Relaxed structures: P63/mmc Zr(10-10) on Pmc21 AlGaN2(010) [wurtzite (10-10)]

1 cell of Zr(10-10) on 1 of AlGaN2(010), with [1-210] along [100]; the film is strained by −1.0% and −2.9% in the plane and +2.0% along its normal. The learned potential PET-MAD placed the film on the substrate, for up to three pairs of terminations. DFT then relaxed up to 6 Å on each side of the interface, with the rest of the substrate held and the rest of the film rigid, and the same atoms of each slab alone.

The interface (Al8Ga8N16Zr10), relaxed in r2SCAN+rVV10:
42
Lattice="3.1415 0 0 0 5.0877 0 0 0 48" pbc="T T F"
N 0 1.965 6.929
Ga 3.141 0.17 7.142
Al 1.572 2.531 7.691
N 1.571 4.422 7.797
N 1.57 1.895 9.533
Al 1.571 0.012 9.617
N 3.141 4.499 10.442
Ga 3.141 2.53 10.46
Ga 0 0.002 12.3
N 0 1.963 12.329
Al 1.571 2.544 13.201
N 1.571 4.433 13.239
Al 1.571 0 15.004
N 1.571 1.889 14.966
Ga 0 2.546 15.905
N 0 4.507 15.876
Ga 0 0.002 17.735
N 0 1.963 17.764
Al 1.571 2.544 18.636
N 1.571 4.433 18.674
Al 1.571 0 20.439
N 1.571 1.889 20.401
Ga 0 2.546 21.34
N 0 4.507 21.311
Ga 0.001 0.012 23.154
N 0.001 1.968 23.205
Al 1.572 2.552 24.087
N 1.571 4.441 24.077
Al 1.572 5.086 25.826
N 1.572 1.883 25.858
N 0.002 4.478 26.68
Ga 0.002 2.433 26.922
Zr 0.004 4.729 28.701
Zr 1.575 2.201 29.752
Zr 1.576 4.763 31.534
Zr 0.005 2.212 32.574
Zr 0.006 4.755 34.376
Zr 1.576 2.212 35.422
Zr 1.575 4.759 37.207
Zr 0.005 2.216 38.277
Zr 0.006 4.758 39.998
Zr 1.572 2.215 41.037

The strained slab of P63/mmc Zr(10-10) alone (Zr10), relaxed in r2SCAN+rVV10:
10
Lattice="3.1415 0 0 0 5.0877 0 0 0 25.6" pbc="T T F"
Zr 0.022 4.776 6.666
Zr 1.596 2.236 7.664
Zr 1.592 4.781 9.419
Zr 0.022 2.238 10.51
Zr 0.022 4.78 12.278
Zr 1.592 2.236 13.325
Zr 1.591 4.784 15.11
Zr 0.02 2.24 16.18
Zr 0.022 4.782 17.901
Zr 1.588 2.24 18.939
